Relaxed crystal structures

CuBr (P63/mmc), relaxed in r2SCAN+rVV10:
{"group": "P6_3/mmc", "cell": {"a": 4.101, "c": 5.848}, "sites": [["Cu", "2b", 0, 0, 0.25], ["Br", "2c", "1/3", "2/3", 0.25]]}
